Relaxed point defects in La3AlC3 (Pmma)

Each is one defect in a periodic cell, named by the atoms that it adds and removes. Nearby atoms may have rearranged, and its site needn't be the most stable one. Unless it was free, the lattice is the bulk crystal's, which may come from another functional.

O in place of one C atom (Al8C23La24O), relaxed in r2SCAN+rVV10:
56
Lattice="-7.6409 -7.6719 0 7.6409 0 10.3741 15.2819 15.3437 20.7483" pbc="T T T"
O 1.91 0 3.149
La -3.9 -5.736 3.205
La 0.079 -1.935 3.205
Al 1.91 0 5.083
Al -1.91 -3.836 5.309
La -0.073 -1.921 7.163
La 3.894 1.921 7.163
C -1.91 -3.836 7.34
C 0.053 -5.774 9.738
C 0.043 -1.925 9.707
C 3.778 -1.925 9.707
C 3.778 1.925 9.707
La 5.735 0 9.976
La 5.731 3.836 9.98
La 1.91 -3.855 10.769
La 1.91 0 10.761
C 3.853 -1.916 11.012
C 3.853 1.916 11.012
C 7.609 5.755 11.012
C 7.603 1.902 11.052
C 9.551 3.8 13.392
C 9.551 7.672 13.383
La 3.743 -1.917 13.553
La 3.743 1.917 13.553
La 7.72 1.935 13.579
La 7.718 5.755 13.553
Al 9.551 3.833 15.418
Al 9.551 7.672 15.407
Al 5.736 0 15.687
Al 5.731 3.836 15.683
La 7.568 1.921 17.537
La 7.561 5.756 17.571
La 11.541 5.756 17.571
La 11.541 9.587 17.571
C 5.735 0 17.711
C 5.731 3.836 17.714
C 7.684 1.925 20.081
C 7.694 5.774 20.113
C 11.409 5.774 20.113
C 11.409 9.57 20.113
La 13.367 7.672 20.35
La 13.372 11.508 20.354
La 9.551 3.855 21.143
La 9.551 7.672 21.126
C 11.5 5.77 21.426
C 11.5 9.574 21.426
C 15.25 9.588 21.386
C 15.244 13.442 21.426
C 17.192 11.543 23.766
La 15.359 9.589 23.927
La 11.382 5.736 23.953
Al 17.192 11.511 25.792
Al 13.366 7.672 26.061
La 15.202 9.587 27.945
La 19.176 13.423 27.911
C 13.368 7.672 28.085
